Relaxed structures: P2/c NiWO4(010) on P2/c ZnWO4(010)

1 cell of NiWO4(010) on 2 of ZnWO4(010), with [001] along [001]; the film is strained by +2.3% and +0.4% in the plane and −0.3% along its normal. The learned potential PET-MAD placed the film on the substrate, for up to three pairs of terminations. DFT then relaxed up to 6 Å on each side of the interface, with the rest of the substrate held and the rest of the film rigid, and the same atoms of each slab alone.

The interface (16 Ni, 128 O, 32 W and 16 Zn atoms), relaxed in r2SCAN+rVV10:
192
Lattice="0.0412 4.9081 0 -9.322 0 0 0 0 57.6" pbc="T T F"
O -5.84 2.785 6.668
O -1.179 2.785 6.668
O -8.092 4.588 6.669
O -3.431 4.588 6.669
Zn -4.657 1.235 7.204
Zn 0.004 1.235 7.204
W -6.967 3.686 7.714
W -2.306 3.686 7.714
O -5.961 0.275 8.241
O -1.3 0.275 8.241
O -8.009 2.187 8.241
O -3.348 2.187 8.241
O -5.956 2.75 9.42
O -1.295 2.75 9.42
O -7.971 4.616 9.418
O -3.31 4.616 9.418
W -6.982 1.228 9.89
W -2.321 1.228 9.89
Zn -4.631 3.682 10.634
Zn 0.03 3.682 10.634
O -5.792 0.475 10.988
O -1.131 0.475 10.988
O -8.176 1.979 10.986
O -3.515 1.979 10.986
O -5.77 2.93 12.364
O -1.109 2.93 12.364
O -8.151 4.432 12.364
O -3.49 4.432 12.364
Zn -4.651 1.227 12.683
Zn 0.01 1.227 12.683
W -6.961 3.681 13.475
W -2.3 3.681 13.475
O -5.975 0.316 13.915
O -1.314 0.316 13.915
O -7.988 2.138 13.915
O -3.327 2.138 13.915
O -5.954 2.77 15.114
O -1.293 2.77 15.114
O -7.967 4.592 15.114
O -3.306 4.592 15.114
W -6.981 1.227 15.554
W -2.32 1.227 15.554
Zn -4.63 3.681 16.346
Zn 0.031 3.681 16.346
O -5.791 0.476 16.665
O -1.13 0.476 16.665
O -8.171 1.978 16.665
O -3.51 1.978 16.665
O -5.77 2.93 18.052
O -1.109 2.93 18.052
O -8.151 4.432 18.052
O -3.49 4.432 18.052
Zn -4.651 1.227 18.371
Zn 0.01 1.227 18.371
W -6.961 3.681 19.163
W -2.3 3.681 19.163
O -5.975 0.316 19.603
O -1.314 0.316 19.603
O -7.988 2.138 19.603
O -3.327 2.138 19.603
O -5.954 2.77 20.802
O -1.293 2.77 20.802
O -7.967 4.592 20.802
O -3.306 4.592 20.802
W -6.981 1.227 21.242
W -2.32 1.227 21.242
Zn -4.63 3.681 22.035
Zn 0.031 3.681 22.035
O -5.791 0.476 22.354
O -1.13 0.476 22.354
O -8.171 1.978 22.354
O -3.51 1.978 22.354
O -5.769 2.929 23.751
O -1.108 2.929 23.751
O -8.137 4.431 23.753
O -3.477 4.431 23.753
Zn -9.304 1.228 24.072
Zn -4.643 1.228 24.072
W -6.955 3.678 24.864
W -2.293 3.678 24.864
O -5.959 0.308 25.303
O -1.298 0.308 25.303
O -7.979 2.139 25.305
O -3.318 2.139 25.305
O -5.911 2.753 26.499
O -1.251 2.753 26.499
O -7.974 4.597 26.502
O -3.313 4.597 26.502
W -6.958 1.221 26.939
W -2.297 1.221 26.939
Zn -9.271 3.672 27.751
Zn -4.61 3.672 27.751
O -5.853 0.42 28.093
O -1.192 0.419 28.093
O -8.067 2.021 28.093
O -3.406 2.021 28.093
O -5.73 2.862 29.621
O -1.069 2.862 29.621
O -8.141 4.487 29.623
O -3.48 4.487 29.623
Ni -6.957 1.22 29.868
Ni -2.296 1.22 29.868
W -9.267 3.674 30.761
W -4.606 3.674 30.761
O -5.681 0.329 31.168
O -1.02 0.329 31.168
O -8.231 2.111 31.167
O -3.57 2.111 31.167
O -5.626 2.791 32.38
O -0.965 2.791 32.38
O -8.242 4.558 32.38
O -3.581 4.558 32.38
W -9.284 1.22 32.785
W -4.623 1.22 32.785
Ni -6.933 3.675 33.666
Ni -2.272 3.675 33.665
O -5.836 0.49 33.9
O -1.175 0.49 33.9
O -8.072 1.951 33.9
O -3.411 1.951 33.9
O -5.837 3.025 35.223
O -1.176 3.025 35.223
O -8.029 4.321 35.224
O -3.368 4.321 35.224
Ni -6.954 1.222 35.462
Ni -2.292 1.222 35.462
W -9.265 3.675 36.352
W -4.604 3.675 36.352
O -5.603 0.374 36.731
O -0.942 0.374 36.731
O -8.303 2.069 36.732
O -3.642 2.069 36.732
O -5.583 2.828 37.993
O -0.922 2.828 37.993
O -8.284 4.523 37.995
O -3.623 4.523 37.995
W -9.285 1.22 38.373
W -4.624 1.22 38.373
Ni -6.934 3.675 39.263
Ni -2.273 3.675 39.263
O -5.861 0.574 39.5
O -1.2 0.574 39.5
O -8.05 1.867 39.502
O -3.389 1.867 39.502
O -5.837 3.025 40.84
O -1.176 3.025 40.84
O -8.029 4.321 40.84
O -3.368 4.321 40.84
Ni -6.954 1.222 41.079
Ni -2.292 1.222 41.079
W -9.265 3.675 41.968
W -4.604 3.675 41.968
O -5.603 0.374 42.347
O -0.942 0.374 42.347
O -8.303 2.069 42.348
O -3.642 2.069 42.348
O -5.583 2.828 43.609
O -0.922 2.828 43.609
O -8.284 4.523 43.611
O -3.623 4.523 43.611
W -9.285 1.22 43.989
W -4.624 1.22 43.989
Ni -6.934 3.675 44.879
Ni -2.273 3.675 44.879
O -5.861 0.574 45.116
O -1.2 0.574 45.116
O -8.05 1.867 45.118
O -3.389 1.867 45.118
O -5.804 2.946 46.497
O -1.143 2.945 46.497
O -8.061 4.403 46.499
O -3.4 4.402 46.5
Ni -6.954 1.22 46.8
Ni -2.293 1.22 46.8
W -9.265 3.674 47.599
W -4.604 3.674 47.599
O -5.652 0.293 48.069
O -0.991 0.293 48.068
O -8.254 2.151 48.066
O -3.593 2.151 48.066
O -5.641 2.729 49.244
O -0.98 2.728 49.244
O -8.226 4.622 49.25
O -3.565 4.623 49.25
W -9.286 1.219 49.769
W -4.625 1.22 49.769
Ni -6.933 3.674 50.304
Ni -2.272 3.674 50.304
O -5.755 0.339 50.826
O -1.093 0.338 50.826
O -8.16 2.106 50.825
O -3.499 2.106 50.825

The strained slab of P2/c NiWO4(010) alone (16 Ni, 64 O and 16 W atoms), relaxed in r2SCAN+rVV10:
96
Lattice="0.0412 4.9081 0 -9.322 0 0 0 0 34.56" pbc="T T F"
O -5.749 2.791 6.735
O -1.088 2.791 6.736
O -8.114 4.558 6.736
O -3.453 4.558 6.736
Ni -6.952 1.22 7.135
Ni -2.291 1.22 7.135
W -9.262 3.675 7.778
W -4.601 3.675 7.778
O -5.674 0.311 8.254
O -1.013 0.312 8.254
O -8.23 2.129 8.254
O -3.569 2.129 8.254
O -5.612 2.783 9.461
O -0.951 2.782 9.461
O -8.25 4.567 9.461
O -3.589 4.567 9.461
W -9.282 1.221 9.891
W -4.621 1.221 9.891
Ni -6.931 3.675 10.752
Ni -2.27 3.675 10.752
O -5.837 0.488 10.998
O -1.176 0.488 10.998
O -8.066 1.953 10.998
O -3.405 1.953 10.998
O -5.835 3.026 12.333
O -1.174 3.026 12.333
O -8.026 4.322 12.333
O -3.365 4.322 12.333
Ni -6.951 1.223 12.572
Ni -2.29 1.223 12.572
W -9.262 3.675 13.461
W -4.601 3.675 13.461
O -5.6 0.374 13.84
O -0.939 0.374 13.84
O -8.301 2.069 13.841
O -3.64 2.069 13.841
O -5.58 2.829 15.103
O -0.919 2.829 15.103
O -8.281 4.523 15.105
O -3.62 4.523 15.105
W -9.282 1.22 15.482
W -4.621 1.22 15.482
Ni -6.931 3.675 16.372
Ni -2.27 3.675 16.372
O -5.858 0.574 16.609
O -1.197 0.574 16.609
O -8.047 1.868 16.611
O -3.386 1.868 16.611
O -5.835 3.026 17.949
O -1.174 3.026 17.949
O -8.026 4.322 17.95
O -3.365 4.322 17.95
Ni -6.951 1.223 18.188
Ni -2.29 1.223 18.188
W -9.262 3.675 19.078
W -4.601 3.675 19.078
O -5.6 0.374 19.456
O -0.939 0.374 19.456
O -8.301 2.069 19.458
O -3.64 2.069 19.458
O -5.58 2.829 20.719
O -0.919 2.829 20.719
O -8.281 4.523 20.721
O -3.62 4.523 20.721
W -9.282 1.22 21.099
W -4.621 1.22 21.099
Ni -6.931 3.675 21.989
Ni -2.27 3.675 21.989
O -5.858 0.574 22.225
O -1.197 0.574 22.225
O -8.047 1.868 22.227
O -3.386 1.868 22.227
O -5.802 2.946 23.606
O -1.141 2.945 23.606
O -8.058 4.404 23.609
O -3.397 4.403 23.609
Ni -6.951 1.221 23.91
Ni -2.291 1.22 23.91
W -9.262 3.675 24.709
W -4.601 3.675 24.709
O -5.649 0.293 25.178
O -0.988 0.293 25.178
O -8.251 2.151 25.175
O -3.59 2.151 25.175
O -5.638 2.729 26.354
O -0.977 2.729 26.354
O -8.223 4.622 26.359
O -3.562 4.623 26.359
W -9.284 1.22 26.878
W -4.623 1.22 26.878
Ni -6.93 3.674 27.413
Ni -2.269 3.674 27.413
O -5.752 0.339 27.935
O -1.09 0.338 27.936
O -8.158 2.106 27.935
O -3.497 2.106 27.935
